Relaxed structures: Co(0001) on SnO2-ended BaSnO3(001) (cubic perovskite structure)

The metal film is strained to fit the substrate, and the learned potential PET-MAD placed it. DFT then relaxed the substrate's upper half and the film's two nearest planes, with the rest of the film rigid.

The substrate's slab alone (10 Ba, 30 O and 10 Sn atoms), relaxed in r2SCAN+rVV10:
50
Lattice="4.1183 8.2366 0 -8.2366 4.1183 0 0 0 25.1221" pbc="T T F"
O -2.059 2.059 5.5
O -6.177 6.178 5.5
O -2.059 6.178 5.5
O 2.059 6.178 5.5
O -2.059 10.296 5.5
Ba 0 0 5.596
Ba -4.118 4.118 5.596
Ba 0 4.118 5.596
Ba -4.118 8.236 5.596
Ba 0 8.236 5.596
O -4.118 2.059 7.537
Sn -2.059 2.059 7.537
O 0 2.059 7.537
O -6.178 4.118 7.537
O -2.059 4.118 7.537
O 2.059 4.118 7.537
Sn -6.178 6.177 7.537
O -4.118 6.177 7.537
Sn -2.059 6.177 7.537
O 0 6.177 7.537
Sn 2.059 6.177 7.537
O -2.059 8.237 7.537
O 2.059 8.237 7.537
O -4.118 10.296 7.537
Sn -2.059 10.296 7.537
O -2.059 2.059 9.612
O -6.178 6.177 9.612
O -2.059 6.177 9.612
O 2.059 6.177 9.612
O -2.06 10.295 9.612
Ba 0 0 9.661
Ba -4.119 4.118 9.661
Ba 0 4.118 9.661
Ba -4.119 8.236 9.661
Ba 0 8.236 9.661
Sn -2.06 2.058 11.629
Sn -6.178 6.177 11.629
Sn -2.06 6.177 11.629
Sn 2.058 6.177 11.629
Sn -2.06 10.295 11.629
O -0.001 2.058 11.654
O -6.178 4.117 11.654
O -2.06 4.117 11.654
O 2.058 4.117 11.654
O -4.119 6.176 11.654
O -0.001 6.176 11.654
O -2.06 8.236 11.654
O 2.059 8.236 11.654
O -4.119 10.294 11.654
O -0.001 10.294 11.654

The strained film alone (60 Co atoms), relaxed in r2SCAN+rVV10:
60
Lattice="4.1183 8.2366 0 -8.2366 4.1183 0 0 0 25.1221" pbc="T T F"
Co -1.188 1.011 14.046
Co 0.459 2.933 14.046
Co -2.012 3.482 14.046
Co -4.483 4.031 14.046
Co -6.954 4.581 14.046
Co 2.107 4.855 14.046
Co -0.364 5.404 14.046
Co -2.835 5.953 14.046
Co -5.306 6.502 14.046
Co 1.283 7.326 14.046
Co -1.188 7.875 14.046
Co -3.659 8.424 14.046
Co 0.459 9.797 14.046
Co -2.012 10.346 14.046
Co -4.483 10.895 14.046
Co 0.236 1.486 15.927
Co -2.235 2.035 15.927
Co -4.706 2.584 15.927
Co -0.588 3.957 15.927
Co -3.059 4.506 15.927
Co -5.53 5.055 15.927
Co 1.059 5.879 15.927
Co -1.412 6.428 15.927
Co -3.883 6.977 15.927
Co -6.354 7.526 15.927
Co 2.707 7.8 15.927
Co 0.236 8.35 15.927
Co -2.235 8.899 15.927
Co -4.706 9.448 15.927
Co -3.059 11.37 15.927
Co -1.18 1.012 17.914
Co 0.468 2.933 17.914
Co -2.003 3.482 17.914
Co -4.474 4.032 17.914
Co -6.945 4.581 17.914
Co 2.115 4.855 17.914
Co -0.356 5.404 17.914
Co -2.827 5.953 17.914
Co -5.298 6.503 17.914
Co 1.291 7.326 17.914
Co -1.18 7.875 17.914
Co -3.651 8.424 17.914
Co 0.468 9.797 17.914
Co -2.003 10.346 17.914
Co -4.474 10.895 17.914
Co 0.193 1.469 19.918
Co -2.278 2.018 19.918
Co -4.749 2.567 19.918
Co -0.63 3.94 19.918
Co -3.101 4.489 19.918
Co -5.572 5.038 19.918
Co 1.017 5.862 19.918
Co -1.454 6.411 19.918
Co -3.925 6.96 19.918
Co -6.396 7.509 19.918
Co 2.664 7.784 19.918
Co 0.193 8.333 19.918
Co -2.278 8.882 19.918
Co -4.749 9.431 19.918
Co -3.101 11.353 19.918
